Relaxed point defects in HgMoTe2 (P63/mmc)

Each is one defect in a periodic cell, named by the atoms that it adds and removes. Nearby atoms may have rearranged, and its site needn't be the most stable one. Unless it was free, the lattice is the bulk crystal's, which may come from another functional.

One interstitial H atom (HHg18Mo18Te36, charge +1), loosely relaxed in r2SCAN+rVV10:
73
Lattice="10.5736 0 0 5.2868 9.157 0 0 0 19.9281" pbc="T T T"
Te 5.241 5.051 3.142
Te 7.02 8.151 3.145
Te 14.028 8.161 3.135
Te 3.472 2.034 3.17
Te 6.997 2.032 3.174
Te 10.527 2.03 3.193
Te 8.754 5.097 3.184
Te 12.304 5.1 3.179
Te 10.523 8.141 3.177
Mo 5.227 3.039 4.981
Mo 8.742 3.051 4.981
Mo 12.302 3.058 4.981
Mo 6.971 6.121 4.981
Mo 10.528 6.106 4.981
Mo 14.078 6.127 4.98
H 5.249 7.132 4.981
Mo 12.286 9.148 4.981
Mo 15.809 9.115 4.98
Mo 8.751 9.156 4.981
Te 3.472 2.034 6.792
Te 6.998 2.032 6.787
Te 10.527 2.03 6.768
Te 5.241 5.051 6.82
Te 8.754 5.097 6.777
Te 12.304 5.1 6.783
Te 10.523 8.141 6.785
Te 7.019 8.151 6.816
Te 14.029 8.161 6.825
Hg 3.515 0.003 9.979
Hg 0.042 0.052 9.976
Hg 5.272 3.054 9.978
Hg 8.783 3.057 9.965
Hg 12.309 3.067 9.967
Hg 7.015 6.105 9.976
Hg 10.557 6.124 9.967
Hg 14.033 6.119 9.978
Hg 12.31 9.153 9.978
Te 1.765 1.048 13.149
Te 5.289 1.046 13.146
Te 8.813 1.046 13.145
Te 3.526 4.1 13.145
Te 7.051 4.099 13.147
Te 10.575 4.099 13.144
Te 5.288 7.152 13.144
Te 8.812 7.15 13.146
Te 12.337 7.151 13.148
Mo 3.532 0.031 14.946
Mo 7.055 0.034 14.946
Mo 10.578 0.032 14.946
Mo 5.291 3.085 14.946
Mo 8.818 3.084 14.946
Mo 12.341 3.088 14.945
Mo 7.053 6.139 14.946
Mo 10.577 6.136 14.946
Mo 14.105 6.137 14.946
Te 1.765 1.048 16.742
Te 5.289 1.046 16.745
Te 8.814 1.046 16.746
Te 3.526 4.099 16.746
Te 7.051 4.099 16.744
Te 10.575 4.098 16.747
Te 5.287 7.152 16.747
Te 8.812 7.15 16.746
Te 12.337 7.151 16.743
Hg 3.518 0.002 19.911
Hg 0.051 0.054 19.913
Hg 5.272 3.054 19.912
Hg 8.783 3.056 19.925
Hg 12.307 3.066 19.923
Hg 7.009 6.103 19.913
Hg 10.555 6.124 19.923
Hg 14.028 6.116 19.912
Hg 12.309 9.151 19.913

One interstitial H atom (HHg18Mo18Te36, charge -1), loosely relaxed in r2SCAN+rVV10:
73
Lattice="10.5736 0 0 5.2868 9.157 0 0 0 19.9281" pbc="T T T"
Hg 0.01 0.011 0.01
Hg 3.533 0.002 0.016
Hg 7.058 0.001 0.004
Hg 1.773 3.044 0.017
Hg 8.837 3.052 0.041
Hg 7.043 6.084 0.01
Hg 5.268 3.042 0.051
Te 12.336 5.113 3.085
Te 10.602 8.088 3.145
Te 14.068 8.104 3.143
Te 3.504 1.975 3.214
Te 7.042 2.008 3.162
Te 10.575 1.988 3.21
Te 5.263 5.05 3.191
Te 8.823 5.06 3.19
Te 7.04 8.082 3.156
H 1.745 1.58 4.968
Mo 5.298 3.004 4.969
Mo 8.78 3.018 4.968
Mo 12.329 3.22 4.97
Mo 7.035 6.069 4.967
Mo 10.635 6.076 4.969
Mo 14.032 6.084 4.969
Mo 5.241 8.986 4.968
Mo 8.847 8.966 4.969
Mo 12.326 9.128 4.969
Te 3.504 1.975 6.723
Te 10.575 1.988 6.725
Te 5.264 5.05 6.745
Te 8.822 5.06 6.746
Te 7.043 2.008 6.777
Te 7.039 8.079 6.779
Te 10.602 8.088 6.794
Te 14.069 8.104 6.794
Te 12.336 5.111 6.855
Hg 0.013 0.012 9.925
Hg 3.531 0 9.922
Hg 7.058 0 9.935
Hg 1.773 3.044 9.919
Hg 5.268 3.042 9.888
Hg 8.836 3.052 9.895
Hg 7.043 6.084 9.929
Hg 3.538 6.108 9.951
Hg 10.568 6.104 9.95
Te 1.769 1.028 13.134
Te 5.292 1.028 13.134
Te 8.817 1.028 13.134
Te 3.532 4.08 13.134
Te 7.054 4.078 13.131
Te 10.579 4.08 13.134
Te 5.295 7.133 13.135
Te 8.816 7.132 13.134
Te 12.342 7.133 13.136
Mo 0.01 0.016 14.936
Mo 3.534 0.014 14.936
Mo 7.058 0.016 14.936
Mo 1.773 3.067 14.936
Mo 5.298 3.066 14.936
Mo 8.819 3.067 14.936
Mo 3.535 6.119 14.936
Mo 7.059 6.115 14.936
Mo 10.583 6.119 14.936
Te 1.768 1.029 16.739
Te 5.292 1.028 16.739
Te 8.817 1.029 16.739
Te 3.531 4.081 16.738
Te 7.054 4.079 16.742
Te 10.579 4.08 16.738
Te 5.294 7.134 16.737
Te 8.816 7.132 16.739
Te 12.341 7.133 16.737
Hg 3.539 6.109 19.919
Hg 10.564 6.103 19.921

One interstitial H atom (HHg18Mo18Te36, atomic moments summing to 0.9 μB), loosely relaxed in r2SCAN+rVV10:
73
Lattice="10.5736 0 0 5.2868 9.157 0 0 0 19.9281" pbc="T T T"
Hg 7.047 6.101 0.01
Hg 10.573 6.101 0.014
Hg 12.328 9.148 0
Hg 8.811 9.152 0.014
Te 10.603 2.047 3.138
Te 3.537 2.019 3.186
Te 7.031 2.041 3.157
Te 5.289 5.065 3.173
Te 8.814 5.054 3.196
Te 12.344 5.079 3.189
Te 7.025 8.132 3.213
Te 10.584 8.132 3.196
Te 14.108 8.088 3.155
Mo 10.547 0.067 4.989
H 8.755 0.994 4.989
Mo 1.767 3.035 4.989
Mo 8.852 3.003 4.99
Mo 5.28 3.05 4.99
Mo 3.542 6.054 4.989
Mo 7.024 6.05 4.989
Mo 10.574 6.076 4.989
Mo 8.807 9.152 4.99
Mo 12.354 9.152 4.99
Te 3.536 2.02 6.792
Te 7.031 2.04 6.824
Te 10.604 2.047 6.84
Te 5.289 5.065 6.806
Te 8.814 5.055 6.783
Te 12.343 5.078 6.788
Te 7.024 8.131 6.766
Te 10.585 8.131 6.784
Te 14.108 8.087 6.824
Hg 0.009 0 9.99
Hg 5.286 3.044 9.982
Hg 1.777 3.055 9.987
Hg 8.822 3.054 9.99
Hg 7.048 6.101 9.967
Hg 10.573 6.1 9.963
Hg 14.095 6.102 9.979
Hg 12.329 9.148 9.978
Hg 8.812 9.151 9.963
Te 1.766 1.027 13.154
Te 5.289 1.026 13.153
Te 8.813 1.026 13.153
Te 3.528 4.079 13.154
Te 7.052 4.079 13.153
Te 10.577 4.079 13.154
Te 5.29 7.132 13.153
Te 8.814 7.131 13.151
Te 12.338 7.131 13.152
Mo 3.532 0.012 14.953
Mo 7.055 0.012 14.953
Mo 10.58 0.014 14.953
Mo 1.77 3.066 14.954
Mo 5.294 3.065 14.953
Mo 8.818 3.065 14.953
Mo 7.057 6.118 14.953
Mo 10.58 6.119 14.953
Mo 14.105 6.118 14.953
Te 1.766 1.027 16.753
Te 5.29 1.026 16.754
Te 8.813 1.026 16.754
Te 3.528 4.079 16.753
Te 7.053 4.079 16.754
Te 10.577 4.079 16.753
Te 5.29 7.131 16.753
Te 8.814 7.131 16.755
Te 12.338 7.131 16.754
Hg 0.009 0.001 19.915
Hg 5.287 3.043 19.922
Hg 1.777 3.056 19.918
Hg 8.823 3.054 19.915
Hg 14.094 6.102 19.925
